Relaxed structures from a DFT study of Zr vacancy in Zr4Al3 (P6/mmm)

They can include metastable forms and reference structures, such as a clean host or a free molecule. Learned potentials proposed many of the starting structures, and made any amorphous part.

A periodic cell (Al48Zr63), relaxed in r2SCAN:
111
Lattice="5.443 -9.4276 0 -5.443 -9.4276 0 0 0 -21.5278" pbc="T T T"
Al 0 -14.137 -21.496
Al -4.08 -11.782 -21.496
Al -1.355 -11.773 -21.485
Al 1.354 -11.773 -21.485
Al 4.079 -11.782 -21.496
Al -2.709 -9.427 -21.485
Al 2.709 -9.427 -21.485
Al -4.08 -7.072 -21.496
Al -1.355 -7.081 -21.485
Al 1.354 -7.081 -21.485
Al 4.079 -7.072 -21.496
Al 0 -4.716 -21.496
Zr -2.722 -4.713 -20.106
Zr 2.721 -4.713 -20.106
Zr 0 0.001 -20.106
Zr 0 -9.427 -19.999
Zr 0 -15.712 -18.813
Zr 0 -12.546 -18.772
Zr -2.702 -10.987 -18.772
Zr 2.701 -10.986 -18.772
Zr -2.702 -7.867 -18.772
Zr 2.701 -7.867 -18.772
Zr 0 -6.308 -18.772
Zr 0 -3.142 -18.813
Zr -2.722 -4.713 -17.541
Zr 2.721 -4.713 -17.541
Zr 0 0.001 -17.541
Zr 0 -9.427 -17.106
Al -1.355 -16.494 -16.134
Al 1.354 -16.494 -16.134
Al 0 -14.148 -16.134
Al -1.379 -11.815 -16.106
Al 1.379 -11.815 -16.106
Al -2.758 -9.427 -16.106
Al 2.758 -9.427 -16.106
Al -1.379 -7.039 -16.106
Al 1.379 -7.039 -16.106
Al 0 -4.706 -16.134
Al -1.355 -2.36 -16.134
Al 1.354 -2.36 -16.134
Zr -2.722 -4.713 -14.742
Zr 2.721 -4.713 -14.742
Zr 0 0.001 -14.742
Zr 0 -15.712 -13.453
Zr 0 -12.601 -13.466
Zr -2.749 -11.014 -13.466
Zr 2.749 -11.014 -13.466
Zr -2.749 -7.84 -13.466
Zr 2.749 -7.84 -13.466
Zr 0 -6.253 -13.466
Zr 0 -3.142 -13.453
Zr 0 -9.427 -12.57
Zr -2.722 -4.713 -12.152
Zr 2.721 -4.713 -12.152
Zr 0 0.001 -12.152
Al 0 -14.132 -10.77
Al -4.075 -11.78 -10.77
Al -1.346 -11.757 -10.806
Al 1.345 -11.758 -10.806
Al 4.075 -11.78 -10.77
Al -2.691 -9.427 -10.806
Al 2.691 -9.427 -10.806
Al -4.075 -7.074 -10.77
Al -1.346 -7.096 -10.806
Al 1.345 -7.096 -10.806
Al 4.075 -7.074 -10.77
Al 0 -4.721 -10.77
Zr 0 -9.427 -9.438
Zr -2.722 -4.713 -9.366
Zr 2.721 -4.713 -9.366
Zr 0 0.001 -9.366
Zr 0 -15.712 -8.081
Zr 0 -12.559 -8.09
Zr -2.713 -10.993 -8.09
Zr 2.712 -10.993 -8.09
Zr -2.713 -7.861 -8.09
Zr 2.712 -7.861 -8.09
Zr 0 -6.295 -8.09
Zr 0 -3.142 -8.081
Zr 0 -9.427 -6.806
Zr -2.722 -4.713 -6.785
Zr 2.721 -4.713 -6.785
Zr 0 0.001 -6.785
Al 0 -14.139 -5.378
Al -4.081 -11.783 -5.378
Al -1.359 -11.781 -5.379
Al 1.359 -11.781 -5.379
Al 4.081 -11.783 -5.377
Al -2.718 -9.427 -5.379
Al 2.718 -9.427 -5.379
Al -4.081 -7.071 -5.377
Al -1.359 -7.073 -5.379
Al 1.359 -7.073 -5.379
Al 4.081 -7.071 -5.377
Al 0 -4.714 -5.378
Zr 0 -9.427 -3.961
Zr -2.722 -4.713 -3.97
Zr 2.721 -4.713 -3.97
Zr 0 0.001 -3.97
Zr 0 -15.712 -2.673
Zr 0 -12.567 -2.668
Zr -2.72 -10.997 -2.668
Zr 2.719 -10.997 -2.668
Zr -2.72 -7.857 -2.668
Zr 2.719 -7.857 -2.668
Zr 0 -6.287 -2.668
Zr 0 -3.142 -2.673
Zr 0 -9.427 -1.363
Zr -2.722 -4.713 -1.374
Zr 2.721 -4.713 -1.374
Zr 0 0.001 -1.374

A periodic cell (Al48Zr63), relaxed in r2SCAN:
111
Lattice="5.443 -9.4276 0 -5.443 -9.4276 0 0 0 -21.5278" pbc="T T T"
Zr 0.001 -9.426 -20.121
Zr -2.719 -4.715 -20.121
Zr 2.721 -4.715 -20.121
Zr 0.001 0 -20.129
Zr 0.001 -15.712 -18.834
Zr 0.001 -12.57 -18.837
Zr -2.72 -11 -18.834
Zr 2.721 -11 -18.834
Zr -2.725 -7.859 -18.845
Zr 2.727 -7.859 -18.845
Zr 0.001 -6.285 -18.824
Zr 0.001 -3.138 -18.845
Zr 0.001 -9.421 -17.525
Zr -2.715 -4.718 -17.525
Zr 2.716 -4.718 -17.525
Zr 0.001 -0.001 -17.548
Al -1.365 -7.074 -16.168
Al 1.367 -7.074 -16.168
Al 0.001 -4.708 -16.168
Al 0.001 -14.144 -16.145
Al -1.362 -11.784 -16.145
Al 1.363 -11.784 -16.145
Al -2.721 -9.424 -16.142
Al 2.723 -9.424 -16.142
Al -4.078 -7.074 -16.142
Al 4.08 -7.074 -16.142
Al -1.356 -2.359 -16.142
Al 1.358 -2.359 -16.142
Zr -2.688 -14.123 -14.748
Zr 2.69 -14.123 -14.747
Zr 0.001 -9.466 -14.748
Zr 0.001 -0.001 -14.738
Zr 0.001 -15.731 -13.455
Zr 0.001 -12.571 -13.455
Zr -2.736 -10.99 -13.455
Zr 2.738 -10.99 -13.455
Zr -2.71 -7.85 -13.455
Zr 2.711 -7.85 -13.455
Zr 0.001 -3.156 -13.455
Zr -2.688 -14.123 -12.162
Zr 2.69 -14.123 -12.162
Zr 0.001 -9.465 -12.162
Zr 0.001 -0.001 -12.172
Al 0.001 -14.144 -10.764
Al -1.362 -11.784 -10.764
Al 1.363 -11.784 -10.764
Al -2.721 -9.424 -10.768
Al 2.723 -9.424 -10.768
Al -4.078 -7.074 -10.768
Al 4.08 -7.074 -10.768
Al -1.356 -2.359 -10.768
Al 1.358 -2.359 -10.768
Al -1.365 -7.074 -10.742
Al 1.367 -7.074 -10.742
Al 0.001 -4.708 -10.742
Zr 0.001 -9.421 -9.385
Zr -2.715 -4.718 -9.385
Zr 2.716 -4.718 -9.385
Zr 0.001 -0.001 -9.361
Zr 0.001 -15.712 -8.076
Zr 0.001 -12.571 -8.073
Zr -2.72 -11 -8.076
Zr 2.721 -11 -8.076
Zr -2.725 -7.859 -8.065
Zr 2.727 -7.859 -8.065
Zr 0.001 -6.286 -8.086
Zr 0.001 -3.138 -8.065
Zr 0.001 -9.426 -6.789
Zr -2.719 -4.715 -6.789
Zr 2.721 -4.715 -6.789
Zr 0.001 -0.001 -6.781
Al 0.001 -14.142 -5.383
Al -1.36 -11.785 -5.383
Al 1.361 -11.785 -5.383
Al -2.72 -9.428 -5.382
Al 2.721 -9.428 -5.382
Al -4.082 -7.07 -5.382
Al -1.36 -7.071 -5.382
Al 1.361 -7.071 -5.382
Al 4.083 -7.07 -5.382
Al 0.001 -4.715 -5.382
Al -1.361 -2.358 -5.382
Al 1.362 -2.358 -5.382
Zr 0.001 -9.427 -3.983
Zr -2.72 -4.715 -3.982
Zr 2.721 -4.715 -3.982
Zr 0.001 -0.001 -3.98
Zr 0.001 -15.712 -2.691
Zr 0.001 -12.57 -2.691
Zr -2.72 -11 -2.691
Zr 2.721 -11 -2.691
Zr -2.72 -7.856 -2.691
Zr 2.722 -7.856 -2.691
Zr 0.001 -6.285 -2.691
Zr 0.001 -3.143 -2.691
Zr 0.001 -9.427 -1.399
Zr -2.72 -4.715 -1.399
Zr 2.721 -4.715 -1.399
Zr 0.001 -0.001 -1.402
Al 0.001 -14.142 0.001
Al -1.36 -11.785 0.001
Al 1.361 -11.785 0.001
Al -2.72 -9.428 0
Al 2.721 -9.428 0
Al -4.082 -7.07 0
Al -1.36 -7.071 0
Al 1.361 -7.071 0
Al 4.083 -7.07 0
Al 0.001 -4.715 0
Al -1.361 -2.358 0
Al 1.362 -2.358 0
